Relaxed structures: Pnma PdSi(101) on C2/m Zn2V2O7(111)

3 cells of PdSi(101) on 2 of Zn2V2O7(111), with [1-1-1] along [10-1]; the film is strained by +1.2% and −4.1% in the plane and +1.7% along its normal. The learned potential PET-MAD placed the film on the substrate, for up to three pairs of terminations. DFT then relaxed up to 6 Å on each side of the interface, with the rest of the substrate held and the rest of the film rigid, and the same atoms of each slab alone.

The interface (84 O, 36 Pd, 36 Si, 24 V and 24 Zn atoms), relaxed in r2SCAN+rVV10:
204
Lattice="4.6361 7.7635 0 -6.005 7.7635 0 0 0 44.8" pbc="T T F"
O 0.756 4.561 6.706
O 0.072 12.324 6.706
O -4.27 9.277 8.019
O 1.05 9.277 8.019
V 0.071 4.43 8.127
V -0.613 12.194 8.127
O -1.241 3.23 8.185
O -1.926 10.993 8.185
O -0.83 5.934 8.416
O -1.514 13.698 8.416
Zn -5.313 7.734 8.469
Zn 0.007 7.734 8.469
O -1.79 8.335 8.607
O 3.53 8.335 8.607
V -2.819 9.609 8.818
V 2.502 9.609 8.818
O 1.369 4.319 9.319
Zn -2.547 5.769 9.269
Zn 2.774 5.769 9.269
O 0.685 12.082 9.319
O -3.888 7.126 9.759
O 1.432 7.126 9.759
O -3.087 9.799 10.542
O 2.233 9.799 10.542
Zn 1.691 3.466 11.134
O -2.122 5.109 11.09
Zn 1.006 11.23 11.134
O -2.806 12.873 11.09
O 0.4 0.819 11.378
V -4.359 7.49 11.387
V 0.961 7.49 11.387
O -0.285 8.582 11.378
O 0.294 5.975 11.927
O -0.39 13.738 11.927
O -0.017 3.434 12.097
O -0.701 11.198 12.097
Zn -1.18 1.677 12.264
V -1 4.858 12.312
Zn -1.864 9.441 12.264
V -1.685 12.621 12.312
O -3.105 7.767 12.517
O 2.216 7.767 12.517
O -2.422 3.301 12.891
O -3.106 11.065 12.891
O -1.51 5.578 13.838
O -2.194 13.341 13.838
O -0.827 1.112 14.212
O -1.511 8.875 14.212
Zn -2.86 7.062 14.362
Zn 2.46 7.062 14.362
V -2.902 3.777 14.509
V -3.587 11.541 14.509
O 1.359 5.101 14.628
O 0.674 12.865 14.628
O 1.401 2.429 14.957
O 0.717 10.192 14.957
O -4.562 7.52 15.286
O 0.759 7.52 15.286
V 0.384 1.081 15.405
V -0.3 8.844 15.405
Zn -0.343 5.559 15.552
Zn -1.027 13.322 15.552
O -1.691 3.746 15.702
O -2.376 11.509 15.702
O -1.693 7.043 16.076
O 3.628 7.043 16.076
O -0.097 1.557 17.023
O -0.781 9.32 17.023
O -0.098 4.854 17.397
O -0.783 12.618 17.397
Zn -1.447 3.041 17.546
Zn -2.131 10.805 17.546
V -2.174 7.52 17.693
V 3.147 7.52 17.693
O -3.233 8.844 17.813
O 2.088 8.844 17.813
O -3.191 6.171 18.142
O 2.13 6.171 18.142
O -3.833 11.262 18.471
O 1.488 11.262 18.471
V 1.113 4.823 18.59
V 0.428 12.586 18.59
Zn -4.934 9.301 18.737
Zn 0.386 9.301 18.737
O -0.963 7.488 18.886
O 4.358 7.488 18.886
O -0.28 3.022 19.26
O -0.964 10.786 19.26
O 0.632 5.299 20.207
O -0.053 13.062 20.207
O -2.527 12.834 20.63
O -4.904 8.573 20.722
O 0.508 8.607 20.669
V -0.766 3.64 20.841
Zn -0.78 6.855 20.752
V -1.595 11.409 20.751
Zn -1.458 14.617 20.765
O -1.79 5.011 20.895
O -2.79 10.136 21.064
O 2.676 10.14 21.234
O -2.542 7.405 21.645
Zn 1.869 5.554 21.731
O 2.824 7.437 21.699
Zn -3.513 5.525 21.784
V -3.564 8.766 21.75
V 1.789 8.779 21.774
O 0.292 3.477 22.146
O -0.589 11.205 22.07
O 0.305 6.597 22.53
O -0.506 14.302 22.613
O 2.746 4.668 23.188
O -3.256 4.471 23.392
O 1.3 9.143 23.419
O -3.901 9.168 23.404
Zn -0.345 10.194 23.667
Zn 0.412 2.476 23.835
V -0.059 7.001 24.149
O -1.102 8.38 24.224
V -0.775 14.685 24.265
O -0.297 0.642 24.426
O -1.399 2.947 24.657
V -2.281 4.393 24.725
O -1.083 5.685 24.733
V -2.857 12.12 24.748
O -1.722 10.857 24.895
O 1.441 3.611 25.146
O -3.916 6.942 25.09
O 1.335 7.106 25.137
Zn -2.829 8.647 25.096
O -1.796 13.553 25.107
Zn 2.524 8.79 25.162
O 1.293 11.931 26.125
Si 1.186 3.838 26.788
Pd 0.777 8.03 27.32
Pd 2.807 5.482 27.375
Pd -3.612 6.853 27.442
Pd -1.244 10.742 27.369
Pd 0.485 1.602 27.478
Pd -1.089 3.974 27.513
Si -1.118 6.467 27.606
Si -3.128 9.244 27.555
Si 0.771 12.121 27.726
Si 2.712 9.417 27.916
Si -1.367 14.763 28.127
Si 0.159 9.662 28.902
Si 2.166 7.084 29.035
Si -1.839 12.291 29.012
Si -2.677 7.454 29.538
Si 1.314 2.301 29.613
Si -0.636 4.861 29.612
Pd 2.009 11.112 29.77
Pd 1.757 4.68 29.943
Pd -4.576 5.924 29.905
Pd -0.254 7.269 29.885
Pd -2.277 9.836 29.884
Pd 4.006 8.576 29.973
Pd -2.152 5.765 31.447
Pd 0.134 9.661 31.424
Pd -0.182 3.222 31.456
Pd 2.121 7.08 31.507
Pd -4.161 8.354 31.462
Pd -1.827 12.212 31.468
Si 2.535 9.506 31.745
Si 0.602 12.031 31.712
Si -1.427 14.625 31.701
Si 1.716 4.675 32.303
Si -0.285 7.263 32.303
Si -2.287 9.851 32.303
Si 1.208 2.171 33.234
Si -0.793 4.759 33.234
Si -2.795 7.347 33.234
Si 2.988 7.729 33.779
Si 0.986 10.316 33.779
Si -1.015 12.904 33.779
Pd -1.217 2.371 34.046
Pd -3.219 4.958 34.046
Pd -5.22 7.546 34.046
Pd 1.07 6.238 34.066
Pd -0.932 8.826 34.066
Pd -2.933 11.414 34.066
Pd 1.176 2.162 35.624
Pd -0.826 4.75 35.624
Pd 3.505 6.053 35.591
Pd -2.827 7.338 35.624
Pd 1.503 8.64 35.591
Pd -0.498 11.228 35.591
Si 1.569 4.54 35.981
Si -0.432 7.128 35.981
Si -2.434 9.716 35.981
Si -1.309 2.308 36.515
Si -3.311 4.896 36.515
Si -5.312 7.484 36.515
Si 2.833 7.597 37.543
Si 0.832 10.184 37.543
Si -1.17 12.772 37.543
Si -0.036 5.371 38.036
Si -2.038 7.959 38.036
Si -4.04 10.547 38.036
Pd 0.074 1.31 38.119
Pd -1.928 3.898 38.119
Pd 2.402 5.189 38.101
Pd -3.93 6.486 38.119
Pd 0.4 7.777 38.101
Pd -1.601 10.365 38.101

The strained slab of Pnma PdSi(101) alone (36 Pd and 36 Si atoms), relaxed in r2SCAN+rVV10:
72
Lattice="4.6361 7.7635 0 -6.005 7.7635 0 0 0 24" pbc="T T F"
Pd 0.493 1.657 6.643
Pd -1.51 4.247 6.643
Pd 2.802 5.527 6.647
Pd -3.513 6.835 6.643
Pd 0.801 8.115 6.647
Pd -1.2 10.703 6.647
Si 0.916 4.052 6.7
Si -1.087 6.641 6.7
Si -3.086 9.229 6.701
Si 2.686 9.593 7.174
Si 0.684 12.182 7.175
Si -1.319 14.769 7.175
Si 2.199 7.126 8.232
Si 0.198 9.713 8.231
Si -1.804 12.301 8.231
Si 1.319 2.298 8.775
Si -0.682 4.885 8.775
Si -2.683 7.473 8.775
Pd -0.603 0.795 9.149
Pd -2.605 3.382 9.149
Pd 1.709 4.675 9.144
Pd -4.607 5.971 9.149
Pd -0.292 7.263 9.144
Pd -2.294 9.851 9.144
Pd -0.174 3.198 10.705
Pd -2.176 5.786 10.705
Pd 2.113 7.07 10.714
Pd -4.177 8.374 10.705
Pd 0.111 9.658 10.714
Pd -1.891 12.246 10.713
Si 2.55 9.48 10.956
Si 0.548 12.068 10.956
Si -1.453 14.656 10.956
Si 1.694 4.677 11.535
Si -0.308 7.265 11.535
Si -2.309 9.853 11.535
Si 1.186 2.174 12.467
Si -0.815 4.762 12.467
Si -2.817 7.35 12.467
Si 2.966 7.731 13.011
Si 0.964 10.319 13.011
Si -1.037 12.907 13.011
Pd -1.239 2.373 13.279
Pd -3.241 4.961 13.279
Pd 1.048 6.241 13.299
Pd -5.242 7.549 13.279
Pd -0.954 8.829 13.299
Pd -2.956 11.417 13.299
Pd 3.483 6.055 14.824
Pd 1.481 8.643 14.824
Pd -0.52 11.231 14.824
Pd 1.154 2.165 14.856
Pd -0.848 4.753 14.856
Pd -2.849 7.34 14.856
Si 1.547 4.543 15.213
Si -0.455 7.13 15.213
Si -2.456 9.718 15.213
Si -1.331 2.311 15.748
Si -3.333 4.899 15.748
Si -5.334 7.487 15.748
Si 2.811 7.599 16.775
Si 0.809 10.187 16.775
Si -1.192 12.775 16.775
Pd 2.38 5.192 17.334
Si -0.059 5.374 17.269
Pd 0.378 7.78 17.334
Si -2.06 7.962 17.269
Pd -1.624 10.368 17.334
Si -4.062 10.549 17.269
Pd 0.051 1.312 17.352
Pd -1.95 3.9 17.352
Pd -3.952 6.488 17.352

The interface (84 O, 36 Pd, 36 Si, 24 V and 24 Zn atoms), relaxed in r2SCAN+rVV10:
204
Lattice="4.6361 7.7635 0 -6.005 7.7635 0 0 0 44.8" pbc="T T F"
O 0.587 5.953 6.972
O -0.097 13.717 6.972
O -0.864 3.289 7.51
O -3.741 9.287 7.526
O 1.58 9.287 7.526
O -1.549 11.052 7.51
Zn -4.879 7.745 7.755
Zn 0.442 7.745 7.755
V 0.058 4.717 8.014
V -0.626 12.48 8.014
O -1.298 8.37 8.234
O 4.023 8.37 8.234
V -2.346 9.669 8.366
V 2.975 9.669 8.366
O 1.424 4.205 8.94
O 0.74 11.968 8.94
O -0.953 5.544 9.036
O -1.637 13.307 9.036
Zn -2.791 5.826 9.21
Zn 2.53 5.826 9.21
O -3.88 7.365 9.497
O 1.441 7.365 9.497
O -2.679 9.981 10.064
O 2.641 9.981 10.064
Zn 1.708 3.328 10.811
Zn 1.024 11.092 10.811
O -2.625 5.199 11.062
O 2.696 5.199 11.062
V -4.383 7.784 11.107
V 0.938 7.784 11.107
O 0.761 1.49 11.16
O 0.076 9.254 11.16
O -0.23 6.61 11.539
O -0.914 14.374 11.539
O -0.068 3.882 11.663
O -0.753 11.646 11.663
V -1.165 5.142 11.92
V -1.849 12.905 11.92
Zn -1.074 1.879 11.969
Zn -1.758 9.642 11.969
O -3.105 7.767 12.225
O 2.216 7.767 12.225
O -2.422 3.301 12.599
O -3.106 11.065 12.599
O -1.51 5.578 13.546
O -2.194 13.341 13.546
O -0.827 1.112 13.92
O -1.511 8.875 13.92
Zn -2.86 7.062 14.07
Zn 2.46 7.062 14.07
V -2.902 3.777 14.217
V -3.587 11.541 14.217
O 1.359 5.101 14.336
O 0.674 12.865 14.336
O 1.401 2.429 14.665
O 0.717 10.192 14.665
O -4.562 7.52 14.994
O 0.759 7.52 14.994
V 0.384 1.081 15.113
V -0.3 8.844 15.113
Zn -0.343 5.559 15.26
Zn -1.027 13.322 15.26
O -1.691 3.746 15.409
O -2.376 11.509 15.409
O -1.693 7.043 15.784
O 3.628 7.043 15.784
O -0.097 1.557 16.731
O -0.781 9.32 16.731
O -0.098 4.854 17.105
O -0.783 12.618 17.105
Zn -1.447 3.041 17.254
Zn -2.131 10.805 17.254
V -2.174 7.52 17.401
V 3.147 7.52 17.401
O -3.233 8.844 17.52
O 2.088 8.844 17.52
O -3.191 6.171 17.849
O 2.13 6.171 17.849
O -3.833 11.262 18.178
O 1.488 11.262 18.178
V 1.113 4.823 18.298
V 0.428 12.586 18.298
Zn -4.934 9.301 18.445
Zn 0.386 9.301 18.445
O -0.963 7.488 18.594
O 4.358 7.488 18.594
O -0.28 3.022 18.968
O -0.964 10.786 18.968
O 0.632 5.299 19.915
O -0.053 13.062 19.915
O -4.57 8.497 20.221
O 0.718 8.552 20.273
Zn -1.313 14.577 20.449
Zn -0.651 6.794 20.454
V -0.718 3.429 20.614
V -1.298 11.22 20.624
O -1.843 4.651 20.763
O -2.486 12.368 20.867
O -2.124 9.695 20.978
O 3.028 9.755 21.054
O 2.931 7.113 21.323
O -2.393 7.058 21.408
V -3.304 8.508 21.354
V 1.916 8.473 21.467
Zn -3.491 5.217 21.704
Zn 1.807 5.206 21.672
O 0.002 11.218 21.732
O 0.505 3.481 21.825
O -4.931 6.563 22.244
O 0.489 6.73 22.188
O -3.895 9.036 22.857
O 1.432 9.006 23.075
Zn 0.633 2.578 23.558
O 2.063 4.711 23.606
Zn 0.213 10.502 23.642
O -3.232 4.509 23.68
O -0.362 0.706 23.821
V -5.323 7.11 23.832
V 0.145 7.145 23.86
O -1.655 10.906 24.041
O -0.943 8.424 24.081
O -0.856 5.772 24.379
Zn -2.728 8.928 24.501
O -1.611 13.567 24.548
V -2.65 12.135 24.614
O -1.02 3.08 24.651
V -1.946 4.514 24.773
Zn 2.587 8.873 24.798
O -3.999 7.375 24.86
O 1.442 7.184 24.965
O -4.048 10.359 25.093
O 1.067 10.069 25.573
Si -4.315 10.343 26.73
Pd -0.749 2.53 27.128
Pd -2.747 5.197 27.116
Pd 1.545 6.397 27.094
Pd -4.805 7.833 27.143
Pd -0.655 9.183 27.106
Si 1.42 10.623 27.1
Pd -2.505 11.804 27.214
Si 3.447 7.903 27.326
Si -0.552 13.158 27.294
Si -0.375 4.985 27.725
Si -2.394 7.628 27.722
Si 0.083 7.514 28.646
Si 2.026 4.881 28.796
Si -1.985 10.108 28.77
Si 2.981 9.731 29.279
Si 0.933 12.336 29.326
Si -1.027 14.957 29.303
Pd -1.769 6.043 29.627
Pd 2.53 7.356 29.614
Pd 0.588 9.933 29.579
Pd 0.182 3.518 29.699
Pd -3.705 8.6 29.692
Pd -1.46 12.566 29.662
Pd -0.189 1.071 31.196
Pd -2.238 3.638 31.202
Pd 2.132 4.971 31.228
Pd -4.209 6.225 31.211
Pd 0.145 7.535 31.181
Pd -1.832 10.123 31.218
Si -4.29 10.302 31.434
Si -0.317 5.136 31.469
Si -2.278 7.699 31.462
Si 2.555 7.341 32.041
Si 0.553 9.929 32.041
Si -1.448 12.517 32.041
Si -1.574 2.081 32.972
Si -3.575 4.669 32.972
Si -5.577 7.257 32.972
Si 1.283 4.288 33.517
Si -0.719 6.875 33.517
Si -2.72 9.463 33.517
Pd 0.852 1.882 33.784
Pd -1.15 4.47 33.784
Pd 3.201 5.778 33.804
Pd -3.152 7.058 33.784
Pd 1.2 8.366 33.804
Pd -0.802 10.954 33.804
Pd 0.766 5.963 35.329
Pd -1.236 8.551 35.329
Pd -3.237 11.139 35.329
Pd -1.541 2.091 35.362
Pd -3.543 4.678 35.362
Pd -5.545 7.266 35.362
Si 2.702 7.476 35.719
Si 0.7 10.064 35.719
Si -1.302 12.652 35.719
Si 0.944 1.944 36.253
Si -1.058 4.532 36.253
Si -3.059 7.12 36.253
Si 1.438 4.42 37.281
Si -0.564 7.007 37.281
Si -2.566 9.595 37.281
Pd 1.869 6.827 37.839
Si 2.306 9.233 37.774
Pd -0.133 9.415 37.839
Si 0.304 11.821 37.774
Pd -2.134 12.002 37.839
Si -1.698 14.409 37.774
Pd -0.439 2.943 37.857
Pd -2.44 5.531 37.857
Pd -4.442 8.118 37.857
